Relaxed structures: TlInCd2F4Cl2

In TlInCd2F4Cl2 at 1 GPa, every In atom was replaced by Li, K or Ag. Each began in the structure of TlInCd2F4Cl2, and the atoms and the lattice relaxed at 1 GPa within its symmetry.

TlInCd2F4Cl2 (I4mm), at 1 GPa, relaxed in LDA (GPAW):
{"group": "I4mm", "cell": {"a": 6.075, "c": 10.366}, "sites": [["Cd", "4b", 0, 0.5, 0.1761], ["Cl", "4b", 0, 0.5, 0.4121], ["F", "8c", 0.2452, 0.2452, 0.1387], ["In", "2a", 0, 0, 0.9864], ["Tl", "2a", 0, 0, 0.4756]]}

TlInCd2F4Cl2 (I4mm), at 1 GPa, relaxed in HSE06 (VASP):
{"group": "I4mm", "cell": {"a": 6.258, "c": 10.877}, "sites": [["Cd", "4b", 0, 0.5, 0.1803], ["Cl", "4b", 0, 0.5, 0.4126], ["F", "8c", 0.2457, 0.2457, 0.1468], ["In", "2a", 0, 0, 0.9955], ["Tl", "2a", 0, 0, 0.4807]]}

LiTlCd2F4Cl2 (I4mm), at 1 GPa, relaxed in r2SCAN (our DFT code):
{"group": "I4mm", "cell": {"a": 6.153, "c": 10.522}, "sites": [["Cd", "4b", 0, 0.5, 0.3373], ["Cl", "4b", 0, 0.5, 0.0984], ["F", "8c", 0.2211, 0.2211, 0.866], ["Li", "2a", 0, 0, 0.9033], ["Tl", "2a", 0, 0, 0.5398]]}

LiTlCd2F4Cl2 (I4mm), at 1 GPa, relaxed in PBEsol (our DFT code):
{"group": "I4mm", "cell": {"a": 6.114, "c": 10.486}, "sites": [["Cd", "4b", 0, 0.5, 0.1644], ["Cl", "4b", 0, 0.5, 0.4005], ["F", "8c", 0.2223, 0.2223, 0.1288], ["Li", "2a", 0, 0, 0.0894], ["Tl", "2a", 0, 0, 0.4587]]}

LiTlCd2F4Cl2 (I4mm), at 1 GPa, relaxed in LDA (GPAW):
{"group": "I4mm", "cell": {"a": 5.981, "c": 10.332}, "sites": [["Cd", "4b", 0, 0.5, 0.1689], ["Cl", "4b", 0, 0.5, 0.4035], ["F", "8c", 0.2244, 0.2244, 0.1264], ["Li", "2a", 0, 0, 0.0806], ["Tl", "2a", 0, 0, 0.4623]]}

LiTlCd2F4Cl2 (I4mm), at 1 GPa, relaxed in HSE06 (our DFT code):
{"group": "I4mm", "cell": {"a": 6.148, "c": 10.752}, "sites": [["Cd", "4b", 0, 0.5, 0.333], ["Cl", "4b", 0, 0.5, 0.1], ["F", "8c", 0.2213, 0.2213, 0.8668], ["Li", "2a", 0, 0, 0.9025], ["Tl", "2a", 0, 0, 0.543]]}

KTlCd2F4Cl2 (I4mm), at 1 GPa, relaxed in r2SCAN (our DFT code):
{"group": "I4mm", "cell": {"a": 6.184, "c": 10.718}, "sites": [["Cd", "4b", 0, 0.5, 0.3246], ["Cl", "4b", 0, 0.5, 0.0887], ["F", "8c", 0.2484, 0.2484, 0.8562], ["K", "2a", 0, 0, 0.0073], ["Tl", "2a", 0, 0, 0.5203]]}

KTlCd2F4Cl2 (I4mm), at 1 GPa, relaxed in PBEsol (our DFT code):
{"group": "I4mm", "cell": {"a": 6.15, "c": 10.675}, "sites": [["Cd", "4b", 0, 0.5, 0.3219], ["Cl", "4b", 0, 0.5, 0.088], ["F", "8c", 0.2488, 0.2488, 0.8578], ["K", "2a", 0, 0, 0.008], ["Tl", "2a", 0, 0, 0.5196]]}

KTlCd2F4Cl2 (I4mm), at 1 GPa, relaxed in LDA (GPAW):
{"group": "I4mm", "cell": {"a": 6.036, "c": 10.42}, "sites": [["Cd", "4b", 0, 0.5, 0.176], ["Cl", "4b", 0, 0.5, 0.4113], ["F", "8c", 0.2489, 0.2489, 0.1381], ["K", "2a", 0, 0, 0.9901], ["Tl", "2a", 0, 0, 0.4761]]}

TlAgCd2F4Cl2 (I4mm), at 1 GPa, relaxed in r2SCAN (our DFT code):
{"group": "I4mm", "cell": {"a": 6.071, "c": 10.843}, "sites": [["Ag", "2a", 0, 0, 0.993], ["Cd", "4b", 0, 0.5, 0.3194], ["Cl", "4b", 0, 0.5, 0.088], ["F", "8c", 0.2433, 0.2433, 0.8615], ["Tl", "2a", 0, 0, 0.5252]]}

TlAgCd2F4Cl2 (I4mm), at 1 GPa, relaxed in PBEsol (our DFT code):
{"group": "I4mm", "cell": {"a": 5.943, "c": 11.141}, "sites": [["Ag", "2a", 0, 0, 0.9976], ["Cd", "4b", 0, 0.5, 0.3102], ["Cl", "4b", 0, 0.5, 0.0895], ["F", "8c", 0.2437, 0.2437, 0.8653], ["Tl", "2a", 0, 0, 0.5207]]}

TlAgCd2F4Cl2 (I4mm), at 1 GPa, relaxed in LDA (GPAW):
{"group": "I4mm", "cell": {"a": 5.823, "c": 10.851}, "sites": [["Ag", "2a", 0, 0, 0.0019], ["Cd", "4b", 0, 0.5, 0.1943], ["Cl", "4b", 0, 0.5, 0.417], ["F", "8c", 0.2434, 0.2434, 0.136], ["Tl", "2a", 0, 0, 0.4808]]}

TlAgCd2F4Cl2 (I4mm), at 1 GPa, relaxed in HSE06 (our DFT code) (doubtful: it relaxed to a cell whose proportions differ from the given one's by over 8%):
{"group": "I4mm", "cell": {"a": 5.966, "c": 11.702}, "sites": [["Ag", "2a", 0, 0, 0.9956], ["Cd", "4b", 0, 0.5, 0.309], ["Cl", "4b", 0, 0.5, 0.0974], ["F", "8c", 0.244, 0.244, 0.8636], ["Tl", "2a", 0, 0, 0.5163]]}
